Relaxed structures from a DFT study of interstitial H near the interface of amorphous HfO2 on amorphous InGa3Zn2O8

They can include metastable forms and reference structures, such as a clean host or a free molecule. Learned potentials proposed many of the starting structures, and made any amorphous part.

A periodic cell (Ga30HHf40In10O160Zn20, net moment 1 μB), relaxed in r2SCAN:
261
Lattice="11 0 0 0 11 0 0 0 25.96" pbc="T T T"
O 8.152 1.379 0.043
O 6.224 8.406 0.013
Ga 0.874 4.842 0.162
O 0.661 1.338 0.402
Ga 1.801 9.389 0.538
O 4.28 10.997 0.649
O 4.494 5.776 0.759
Zn 4.739 1.899 0.915
O 10.284 5.842 0.915
O 0.434 8.156 0.852
O 3.414 8.469 0.902
In 9.798 2.408 1.117
O 7.776 9.855 1.294
H 6.901 3.029 1.354
O 1.814 5.52 1.66
O 7.19 5.894 1.68
Zn 7.404 0.702 1.774
Zn 7.092 7.965 1.783
In 9.862 9.733 1.819
O 6.204 2.814 1.995
O 1.113 10.39 1.964
Ga 4.516 9.777 2.062
Ga 1.446 1.3 2.154
O 3.198 2.052 2.179
Zn 5.677 4.776 2.198
Ga 0.474 6.781 2.252
O 0.595 3.024 2.416
O 9.065 7.724 2.368
O 9.371 0.81 2.498
O 8.822 3.716 2.462
Ga 8.895 5.614 2.525
In 3.433 6.796 2.482
Zn 2.628 3.862 2.698
O 5.23 8.09 2.847
O 5.836 0.138 2.936
O 1.689 7.854 3.142
O 4.195 4.926 3.412
O 10.592 5.767 3.543
O 3.409 10.155 3.494
Zn 4.056 1.008 3.715
Ga 1.552 9.652 3.747
Ga 0.193 4.071 3.92
Zn 8.065 2.875 4
O 10.363 9.591 3.973
O 1.22 0.771 4.085
O 8.174 6.026 4.286
In 10.145 0.682 4.539
In 9.063 7.932 4.512
Ga 6.767 10.687 4.461
O 1.901 4.232 4.599
Ga 5.451 7.928 4.712
O 7.114 8.912 4.65
O 3.429 6.902 4.894
O 8.075 0.98 4.971
O 10.095 3.01 4.993
O 6.628 3.567 5.025
Ga 3.448 5.061 5.206
O 3.721 1.984 5.266
Ga 7.183 5.203 5.554
O 1.644 9.331 5.606
O 5.88 6.462 5.699
O 5.894 0.24 5.975
In 1.948 1.262 6.048
Zn 5.115 2.909 6.147
Ga 2.765 8.029 6.162
O 4.584 8.698 6.345
O 9.737 7.904 6.471
O 10.851 0.324 6.576
Zn 0.043 9.297 6.714
Ga 7.473 1.078 6.817
Ga 10.409 3.402 6.799
O 4.115 4.526 6.848
Ga 4.759 10.384 7.121
O 1.053 2.705 7.275
O 7.914 5.185 7.271
O 10.517 5.157 7.274
O 3.054 0.023 7.416
Zn 5.653 7.225 7.42
O 6.323 2.321 7.569
O 9.095 2.296 7.586
Ga 9.107 6.611 7.628
O 2.019 7.443 7.734
O 8.346 10.725 7.795
Ga 9.955 0.605 8.24
O 7.402 7.635 8.238
Zn 0.913 5.876 8.283
O 5.802 10.412 8.617
In 7.689 3.603 8.684
O 0.386 9.828 8.679
Ga 4.203 4.652 8.789
O 4.542 6.644 8.889
Ga 7.453 9.406 8.871
Ga 2.203 10.336 8.912
Zn 1.737 2.666 9.008
O 3.749 2.856 9.14
Zn 5.45 1.535 9.175
O 10.2 6.895 9.218
Ga 2.849 7.384 9.466
O 6.003 4.603 9.617
O 2.358 5.46 9.601
O 3.468 9.173 9.584
O 1.928 0.783 9.968
Ga 10.717 8.685 10.029
O 9.905 1.009 10.071
O 7.168 2.032 10.081
In 6.32 6.633 10.197
O 8.944 9.323 10.151
O 8.861 4.153 10.455
O 6.421 8.824 10.495
O 1.34 7.84 10.615
Ga 9.55 5.868 10.684
Ga 4.867 9.887 10.688
O 4.831 0.708 10.785
O 1.118 3.143 10.759
Ga 8.289 0.914 11.02
Zn 0.489 0.447 11.166
In 3.297 1.998 11.197
O 8.142 6.85 11.203
Ga 1.835 4.805 11.409
Zn 7.188 3.459 11.534
O 3.534 4.026 11.684
O 10.972 5.327 11.696
Ga 7.948 8.79 11.704
O 5.062 6.692 11.871
O 0.087 9.609 11.873
In 10.246 3.135 12.005
O 7.679 10.666 12.225
O 4.516 9.379 12.405
O 8.315 2.095 12.508
Ga 4.723 5.066 12.522
Ga 1.134 8.047 12.505
O 10.959 1.298 12.842
O 2.106 6.33 12.83
O 2.789 0.939 12.921
O 6.232 4.134 12.975
Zn 5.681 8.057 13.197
O 1.29 3.731 13.332
O 10.585 7.412 13.417
O 7.584 8.236 13.401
Zn 10.349 10.402 13.471
Zn 3.442 10.229 13.635
O 9.707 4.185 13.812
Hf 0.241 5.519 13.868
Hf 7.402 0.804 14.08
Hf 1.552 1.954 14.094
O 2.103 8.623 14.071
O 4.288 5.237 14.373
Zn 8.917 7.446 14.54
O 5.716 2.021 14.696
Hf 3.17 6.917 14.707
O 8.902 10.668 14.741
Hf 5.732 4.013 15.032
O 4.909 7.937 14.976
O 0.507 10.775 15.058
O 8.458 2.132 15.337
O 6.105 10.611 15.266
O 1.653 5.664 15.366
O 3.027 2.444 15.495
O 3.284 10.58 15.533
O 7.323 5.059 15.59
O 10.064 5.949 15.616
O 0.399 2.18 15.763
Hf 9.125 4.081 15.803
Hf 9.93 0.841 16.102
Hf 4.593 0.984 16.104
Hf 1.557 9.455 16.145
O 7.938 7.862 16.167
Hf 6.159 8.859 16.413
O 2.688 7.662 16.603
O 10.982 8.107 16.706
O 5.4 3.945 17.021
Hf 1.822 2.983 17.147
O 10.951 4.113 17.053
Hf 0.676 6.205 17.073
O 10.104 10.379 17.502
O 5.945 1.207 17.601
O 5.469 7.186 17.552
O 8.433 4.272 17.722
Hf 9.126 8.488 17.738
Hf 6.845 5.631 17.787
O 9.512 1.832 17.88
O 3.489 1.865 17.886
O 4.932 9.715 17.913
O 7.485 9.697 17.889
O 2.135 10.083 17.897
O 2.178 4.818 18.011
Hf 3.679 8.08 18.422
O 1.037 1.776 18.567
O 8.231 6.843 18.688
Hf 5.273 2.841 18.783
Hf 10.048 3.645 18.893
O 10.746 5.761 18.905
O 1.648 7.509 18.984
Hf 10.061 0.416 19.248
Hf 6.397 10.931 19.196
Hf 2.668 0.49 19.308
O 6.068 4.771 19.408
O 10.128 8.431 19.543
O 3.831 6.455 19.663
O 6.913 2.098 19.782
Hf 1.776 5.614 19.91
O 4.625 0.927 19.983
O 3.253 9.418 20.085
O 8.347 10.804 20.111
O 0.762 10.785 20.187
O 0.724 3.894 20.323
O 8.858 4.527 20.275
O 4.175 3.434 20.412
Hf 9.456 6.501 20.443
O 9.844 2.082 20.456
Hf 0.963 8.764 20.496
O 6.126 9.728 20.903
O 2.362 1.586 21.131
Hf 4.743 5.315 21.149
Hf 7.617 3.241 21.267
O 0.399 6.785 21.268
O 8.047 7.679 21.323
Hf 0.557 2.274 21.511
O 2.658 5.581 21.732
Hf 8.074 9.631 21.793
Hf 4.364 9.03 21.852
O 10.233 9.458 21.928
Hf 4.213 1.996 21.973
O 6.637 4.889 21.969
O 5.285 7.164 22.006
O 2.279 8.429 22.13
O 6.229 2.126 22.489
O 9.127 5.714 22.507
O 4.245 10.951 22.51
O 8.716 2.768 22.918
O 4.237 3.959 22.878
Hf 7.219 6.664 22.939
O 0.498 3.454 23.115
Hf 1.631 6.753 23.055
O 0.409 0.93 23.228
O 7.128 8.713 23.454
O 8.627 10.78 23.479
Hf 10.644 10.143 23.718
Hf 9.682 4.328 23.835
O 3.179 1.703 24.004
O 0.358 8.208 23.965
O 4.24 8.906 24.004
Hf 7.127 2.167 24.37
O 3.088 6.333 24.398
O 0.3 5.778 24.483
O 5.772 5.954 24.468
Hf 3.934 10.847 24.537
O 6.092 0.291 24.694
Hf 1.286 2.149 24.659
Hf 4.15 4.467 24.751
O 8.417 6.706 24.754
O 1.918 10.327 24.94
O 8.012 3.958 24.987
Hf 7.48 9.884 25.116
O 5.44 2.982 25.339
Hf 4.593 7.442 25.365
Hf 10.188 7.35 25.361
O 9.587 9.415 25.437
O 10.678 3.48 25.516
O 2.339 3.807 25.462
Zn 7.213 5.504 25.782

A periodic cell (Ga30HHf40In10O160Zn20, net moment 1 μB), relaxed in r2SCAN:
261
Lattice="11 0 0 0 11 0 0 0 25.96" pbc="T T T"
Ga 0.868 4.84 0.197
H 8.037 3.754 0.333
O 0.71 1.331 0.384
Ga 1.819 9.341 0.548
O 4.271 10.97 0.634
O 4.546 5.718 0.688
O 0.596 7.985 0.76
O 10.273 5.821 0.938
O 3.466 8.447 0.888
Zn 4.758 1.865 0.998
In 9.858 2.329 1.141
O 7.662 9.939 1.304
Zn 7.285 0.845 1.71
O 1.849 5.476 1.677
O 7.183 5.88 1.74
Zn 7.077 7.993 1.864
In 9.77 9.791 1.858
O 1.022 10.334 1.923
O 6.218 2.611 2.097
Zn 5.737 4.561 2.1
Ga 4.497 9.775 2.094
Ga 1.455 1.254 2.17
O 3.181 2.016 2.197
Ga 0.515 6.75 2.259
O 9.069 7.776 2.323
O 0.599 2.991 2.418
O 8.805 3.686 2.385
O 9.322 0.811 2.492
Ga 8.912 5.568 2.523
In 3.477 6.758 2.46
Zn 2.675 3.83 2.711
O 5.223 8.08 2.85
O 5.767 0.049 2.979
O 1.708 7.84 3.138
O 4.267 4.914 3.365
O 10.606 5.743 3.534
O 3.321 10.165 3.454
Zn 7.567 2.824 3.608
Zn 4.078 0.988 3.74
Ga 1.487 9.638 3.745
Ga 0.233 4.053 3.93
O 10.332 9.617 3.996
O 1.182 0.732 4.068
O 8.208 6.014 4.276
In 10.096 0.776 4.541
In 9.08 7.922 4.504
Ga 6.762 10.638 4.465
O 1.955 4.269 4.567
O 7.116 8.862 4.634
Ga 5.445 7.876 4.716
O 8.022 0.98 4.926
O 3.481 6.904 4.869
O 10.224 2.974 5.022
O 6.595 3.55 5.052
Ga 3.522 5.058 5.177
O 3.694 1.962 5.28
Ga 7.228 5.165 5.538
O 1.633 9.304 5.602
O 5.908 6.418 5.7
O 5.886 0.209 5.979
In 1.921 1.22 6.042
Ga 2.773 8.015 6.146
Zn 5.081 2.889 6.174
O 4.593 8.674 6.351
O 9.746 7.891 6.466
O 10.835 0.321 6.567
Zn 0.028 9.306 6.703
Ga 7.469 1.091 6.772
Ga 10.443 3.392 6.807
O 4.113 4.526 6.851
Ga 4.757 10.361 7.13
O 1.073 2.671 7.301
O 10.536 5.147 7.285
O 7.932 5.177 7.267
Zn 5.676 7.196 7.413
O 3.048 10.997 7.413
O 6.324 2.312 7.569
O 9.101 2.299 7.576
Ga 9.123 6.601 7.625
O 2.043 7.427 7.725
O 8.333 10.738 7.785
Ga 9.944 0.614 8.232
O 7.413 7.632 8.242
Zn 0.934 5.872 8.277
O 5.794 10.401 8.631
In 7.702 3.595 8.675
O 0.392 9.829 8.673
Ga 4.221 4.652 8.791
O 4.56 6.637 8.89
Ga 7.458 9.41 8.864
Ga 2.206 10.328 8.919
Zn 1.763 2.653 9.021
Zn 5.47 1.519 9.175
O 3.772 2.855 9.151
O 10.211 6.897 9.215
Ga 2.864 7.382 9.462
O 6.024 4.602 9.625
O 2.372 5.463 9.607
O 3.477 9.168 9.588
O 1.954 0.773 9.986
Ga 10.722 8.688 10.019
O 9.915 1.015 10.068
O 7.183 2.033 10.08
O 8.952 9.331 10.143
In 6.34 6.638 10.194
O 8.874 4.154 10.454
O 6.436 8.826 10.499
O 1.346 7.85 10.609
Ga 9.563 5.87 10.677
Ga 4.879 9.886 10.683
O 4.857 0.709 10.8
O 1.132 3.14 10.768
Ga 8.301 0.918 11.021
Zn 0.496 0.456 11.166
In 3.325 1.999 11.203
O 8.16 6.854 11.207
Ga 1.846 4.809 11.406
Zn 7.193 3.468 11.526
O 3.542 4.03 11.691
O 10.986 5.333 11.691
Ga 7.962 8.795 11.7
O 5.08 6.7 11.868
O 0.09 9.622 11.872
In 10.255 3.139 11.997
O 7.703 10.672 12.232
O 4.52 9.382 12.403
O 8.322 2.103 12.511
Ga 4.735 5.077 12.514
Ga 1.142 8.065 12.497
O 2.113 6.347 12.827
O 2.816 0.963 12.94
O 10.977 1.308 12.851
O 6.234 4.132 12.975
Zn 5.691 8.066 13.196
O 1.301 3.749 13.342
O 10.594 7.429 13.411
O 7.591 8.247 13.398
Zn 10.347 10.413 13.472
Zn 3.46 10.242 13.636
O 9.714 4.199 13.8
Hf 0.247 5.537 13.856
Hf 7.412 0.819 14.081
Hf 1.569 1.976 14.097
O 2.111 8.642 14.069
O 4.286 5.253 14.364
Zn 8.926 7.474 14.538
O 5.726 2.03 14.698
Hf 3.173 6.934 14.698
O 8.902 10.682 14.755
Hf 5.716 4.023 15.026
O 4.911 7.956 14.977
O 0.484 10.758 15.071
O 8.476 2.149 15.342
O 6.107 10.627 15.28
O 1.652 5.686 15.36
O 3.047 2.48 15.502
O 3.286 10.607 15.534
O 7.302 5.084 15.578
O 10.058 5.974 15.604
O 0.435 2.151 15.785
Hf 9.106 4.115 15.778
Hf 9.931 0.849 16.116
Hf 4.598 1.006 16.108
Hf 1.568 9.467 16.141
O 7.939 7.897 16.161
Hf 6.157 8.876 16.418
O 2.691 7.675 16.602
O 10.981 8.128 16.708
O 5.401 3.936 17.018
O 10.938 4.119 17.029
Hf 0.669 6.222 17.058
Hf 1.823 2.995 17.153
O 5.46 7.193 17.548
O 10.086 10.4 17.533
O 5.94 1.211 17.622
O 8.421 4.278 17.698
Hf 9.123 8.506 17.74
Hf 6.832 5.64 17.779
O 9.5 1.839 17.909
O 3.478 1.876 17.896
O 4.931 9.717 17.936
O 7.474 9.703 17.913
O 2.134 10.11 17.895
O 2.165 4.834 18.006
Hf 3.674 8.086 18.42
O 1.017 1.813 18.598
O 8.228 6.849 18.668
Hf 5.272 2.854 18.792
Hf 10.03 3.654 18.872
O 10.738 5.769 18.884
O 1.641 7.523 18.978
Hf 6.387 10.937 19.216
Hf 10.051 0.434 19.275
Hf 2.65 0.509 19.316
O 6.029 4.799 19.391
O 10.126 8.438 19.545
O 3.814 6.466 19.671
O 6.902 2.115 19.811
Hf 1.77 5.633 19.903
O 4.61 0.93 19.998
O 3.238 9.42 20.092
O 8.34 10.815 20.131
O 8.814 4.52 20.228
O 0.76 10.793 20.181
O 0.693 3.925 20.32
O 4.16 3.441 20.41
Hf 9.461 6.491 20.41
O 9.795 2.101 20.53
Hf 0.961 8.774 20.499
O 6.132 9.745 20.949
O 2.338 1.618 21.14
Hf 4.733 5.313 21.144
Hf 7.648 3.227 21.305
O 0.404 6.797 21.255
O 8.053 7.68 21.288
Hf 0.538 2.331 21.523
O 2.646 5.576 21.735
Hf 4.358 9.04 21.844
Hf 8.099 9.621 21.803
O 6.636 4.871 21.945
O 10.252 9.49 21.922
Hf 4.198 1.998 21.97
O 5.307 7.174 21.977
O 2.274 8.435 22.154
O 9.157 5.673 22.415
O 6.223 2.086 22.492
O 4.192 10.953 22.51
O 4.246 3.957 22.881
Hf 7.235 6.648 22.876
O 8.579 2.915 23.118
O 0.4 3.511 23.125
Hf 1.622 6.753 23.053
O 0.396 0.951 23.231
O 7.252 8.648 23.5
O 8.65 10.753 23.497
Hf 10.65 10.151 23.73
Hf 9.648 4.456 23.93
O 0.28 8.185 23.93
O 3.133 1.705 24.002
O 4.301 8.921 24
Hf 7.019 2.108 24.417
O 5.781 5.956 24.39
O 3.106 6.359 24.382
O 0.324 5.788 24.518
Hf 3.874 10.852 24.54
Hf 1.251 2.195 24.648
O 6.064 0.258 24.663
O 8.541 6.409 24.667
Hf 4.138 4.472 24.764
O 1.901 10.249 24.923
Hf 7.495 9.906 25.15
O 7.928 3.939 25.343
Hf 4.61 7.455 25.337
O 5.376 2.942 25.36
O 2.316 3.833 25.434
Hf 10.195 7.363 25.398
O 10.645 3.486 25.543
O 9.592 9.389 25.509
Zn 7.085 5.788 25.824
O 8.206 1.276 25.884
O 6.358 8.252 25.943

A periodic cell (Ga30HHf40In10O160Zn20, charge -1), relaxed in r2SCAN:
261
Lattice="11 0 0 0 11 0 0 0 25.96" pbc="T T T"
O 6.159 8.443 0.005
Ga 1.007 4.779 0.211
O 0.748 1.554 0.639
Ga 1.749 9.507 0.584
O 4.38 10.962 0.65
O 4.458 5.731 0.77
O 0.232 8.43 0.896
O 3.34 8.501 0.902
Zn 4.833 1.879 0.996
In 9.725 2.453 0.961
H 10.952 4.034 1.039
O 9.972 6.18 1.022
O 7.744 9.956 1.216
O 1.744 5.966 1.376
Zn 7.301 0.827 1.695
O 7.159 5.857 1.709
Zn 7.047 7.968 1.745
In 9.772 9.809 1.909
O 6.22 2.686 2.143
Zn 5.642 4.623 2.053
Ga 4.499 9.737 2.067
O 1.205 10.488 2.059
Ga 0.387 6.937 2.196
Ga 1.57 1.39 2.284
O 3.391 1.875 2.326
O 9.374 0.895 2.438
O 8.948 3.713 2.486
Ga 8.888 5.608 2.544
In 3.36 6.742 2.464
O 8.869 7.926 2.53
O 1.155 3.151 2.85
O 5.228 8.052 2.81
O 5.885 0.016 2.983
O 1.628 7.909 3.184
Zn 7.561 2.956 3.549
Zn 2.994 3.417 3.537
O 4.24 4.952 3.506
O 10.622 5.853 3.53
O 3.482 10.051 3.613
Zn 4.219 0.854 3.837
Ga 1.565 9.696 3.784
Ga 0.389 4.276 4.062
O 10.296 9.714 4.081
O 1.241 0.741 4.186
O 8.212 6.012 4.339
In 10.131 0.889 4.477
Ga 6.809 10.633 4.505
In 9.016 7.976 4.577
Ga 5.372 7.914 4.688
O 7.029 8.87 4.848
O 3.503 7.105 4.852
O 8.073 0.944 4.973
O 10.322 3.065 5.034
O 1.949 4.604 5.045
O 6.658 3.518 5.117
O 3.638 2.13 5.163
Ga 3.63 5.309 5.34
Ga 7.19 5.185 5.557
O 5.801 6.394 5.674
O 1.637 9.407 5.671
O 5.814 0.325 5.927
In 1.917 1.272 6.085
Zn 5.073 2.929 6.168
Ga 2.775 8.129 6.19
O 9.748 7.917 6.505
O 4.598 8.71 6.45
O 10.814 0.392 6.597
Zn 10.963 9.397 6.647
Ga 7.463 1.166 6.753
Ga 10.456 3.423 6.813
O 4.216 4.571 6.942
Ga 4.79 10.411 7.135
O 7.879 5.238 7.3
O 3.092 0.096 7.427
O 1.061 2.683 7.362
O 10.49 5.15 7.378
Zn 5.688 7.22 7.404
O 6.299 2.342 7.581
O 9.072 2.356 7.56
Ga 9.116 6.628 7.656
O 2.094 7.39 7.721
O 8.304 10.789 7.773
Ga 9.905 0.683 8.21
Zn 0.973 5.863 8.238
O 7.411 7.672 8.23
O 5.812 10.455 8.637
In 7.686 3.629 8.675
O 0.435 9.803 8.654
Ga 4.235 4.663 8.854
O 4.587 6.659 8.915
Ga 7.464 9.444 8.855
Ga 2.218 10.347 8.894
Zn 1.79 2.666 9.055
Zn 5.47 1.541 9.198
O 3.789 2.856 9.185
O 10.217 6.926 9.232
Ga 2.884 7.388 9.467
O 2.397 5.452 9.61
O 3.492 9.188 9.552
O 6.03 4.608 9.684
O 1.965 0.771 9.984
O 9.919 1.021 10.038
Ga 10.742 8.692 10.001
O 7.198 2.041 10.06
O 8.959 9.349 10.118
In 6.336 6.656 10.21
O 8.876 4.166 10.435
O 6.435 8.84 10.484
O 1.376 7.841 10.606
Ga 9.574 5.874 10.676
Ga 4.878 9.898 10.681
O 4.871 0.719 10.827
O 1.133 3.139 10.777
Ga 8.31 0.928 11.009
Zn 0.496 0.429 11.136
In 3.321 1.985 11.239
O 8.167 6.866 11.182
Ga 1.849 4.797 11.426
Zn 7.199 3.475 11.516
O 3.547 4.016 11.707
O 10.983 5.323 11.689
Ga 7.971 8.805 11.681
O 0.079 9.585 11.849
O 5.067 6.688 11.875
In 10.251 3.14 12.007
O 7.7 10.67 12.198
O 4.506 9.364 12.382
O 8.316 2.103 12.489
Ga 4.742 5.062 12.534
Ga 1.133 8.02 12.492
O 10.93 1.269 12.791
O 2.11 6.301 12.822
O 2.759 0.898 12.915
O 6.255 4.136 12.969
Zn 5.692 8.066 13.188
O 1.261 3.696 13.326
O 10.583 7.39 13.405
O 7.596 8.236 13.37
Zn 10.349 10.392 13.453
Zn 3.434 10.194 13.631
O 9.683 4.184 13.798
Hf 0.235 5.496 13.874
Hf 7.384 0.786 14.068
Hf 1.5 1.902 14.089
O 2.091 8.596 14.053
O 4.304 5.214 14.382
Zn 8.911 7.413 14.524
O 5.681 2.004 14.664
Hf 3.168 6.889 14.703
O 8.903 10.654 14.711
O 4.903 7.919 14.949
Hf 5.764 3.995 15.031
O 0.538 10.817 15.032
O 6.1 10.585 15.228
O 8.41 2.106 15.323
O 1.649 5.636 15.358
O 2.957 2.381 15.481
O 3.283 10.532 15.523
O 7.35 5.028 15.588
O 10.069 5.907 15.616
O 0.284 2.243 15.696
Hf 9.158 4.028 15.817
Hf 9.909 0.825 16.089
Hf 4.571 0.959 16.079
O 7.933 7.834 16.134
Hf 1.532 9.426 16.134
Hf 6.151 8.83 16.401
O 2.684 7.64 16.579
O 10.977 8.072 16.671
O 5.391 3.927 17.008
Hf 1.793 2.954 17.133
O 10.953 4.095 17.082
Hf 0.683 6.175 17.09
O 5.93 1.18 17.549
O 5.467 7.153 17.527
O 10.126 10.341 17.455
O 8.429 4.241 17.715
Hf 9.119 8.453 17.715
Hf 6.844 5.591 17.79
O 7.486 9.675 17.841
O 3.482 1.847 17.856
O 9.49 1.803 17.853
O 4.924 9.683 17.884
O 2.15 9.998 17.879
O 2.192 4.796 17.976
Hf 3.668 8.046 18.41
O 1.034 1.646 18.455
O 8.216 6.816 18.667
Hf 5.248 2.802 18.766
Hf 10.034 3.614 18.912
O 10.729 5.735 18.909
O 1.636 7.455 18.952
Hf 10.069 0.375 19.218
Hf 6.39 10.913 19.161
Hf 2.675 0.433 19.274
O 6.112 4.7 19.422
O 10.123 8.39 19.503
O 3.826 6.41 19.638
O 6.899 2.053 19.73
O 4.624 0.891 19.926
Hf 1.765 5.563 19.904
O 3.238 9.37 20.071
O 8.341 10.766 20.057
O 0.773 3.805 20.195
O 0.76 10.721 20.157
O 8.869 4.502 20.299
O 9.897 2.031 20.403
O 4.177 3.415 20.407
Hf 9.429 6.487 20.468
Hf 0.952 8.708 20.479
O 6.083 9.7 20.834
O 2.383 1.529 21.054
Hf 7.496 3.281 21.211
Hf 4.702 5.306 21.173
O 0.385 6.728 21.258
O 7.977 7.652 21.283
Hf 0.592 2.217 21.488
O 2.636 5.561 21.724
Hf 7.998 9.604 21.738
Hf 4.326 9.002 21.861
O 10.198 9.333 21.877
Hf 4.191 1.974 21.981
O 6.592 4.918 21.983
O 5.225 7.152 22.014
O 2.259 8.356 22.106
O 6.184 2.138 22.453
O 9.106 5.766 22.518
O 4.253 10.916 22.483
O 8.635 2.787 22.786
O 4.23 3.963 22.875
O 0.599 3.486 22.963
Hf 7.187 6.681 22.961
O 0.424 0.848 23.136
Hf 1.584 6.705 23.084
O 7.008 8.752 23.388
O 8.594 10.774 23.353
Hf 10.572 10.097 23.623
Hf 9.754 4.218 23.72
O 3.224 1.692 23.923
O 0.43 8.2 24.017
O 4.129 8.905 24.032
Hf 7.12 2.232 24.349
O 3.05 6.291 24.399
O 5.74 5.96 24.494
Hf 3.993 10.876 24.535
O 6.062 0.331 24.601
O 0.204 5.676 24.593
Hf 1.274 1.945 24.714
Hf 4.123 4.433 24.754
O 8.307 6.859 24.753
O 8.056 4.013 24.93
O 10.413 2.798 24.995
Hf 7.451 9.922 25.074
O 1.89 10.592 25.053
O 9.494 9.405 25.275
O 5.44 2.997 25.375
O 2.3 3.703 25.385
Hf 4.54 7.435 25.385
Hf 10.108 7.364 25.361
Zn 7.255 5.517 25.793
O 8.106 1.32 25.882
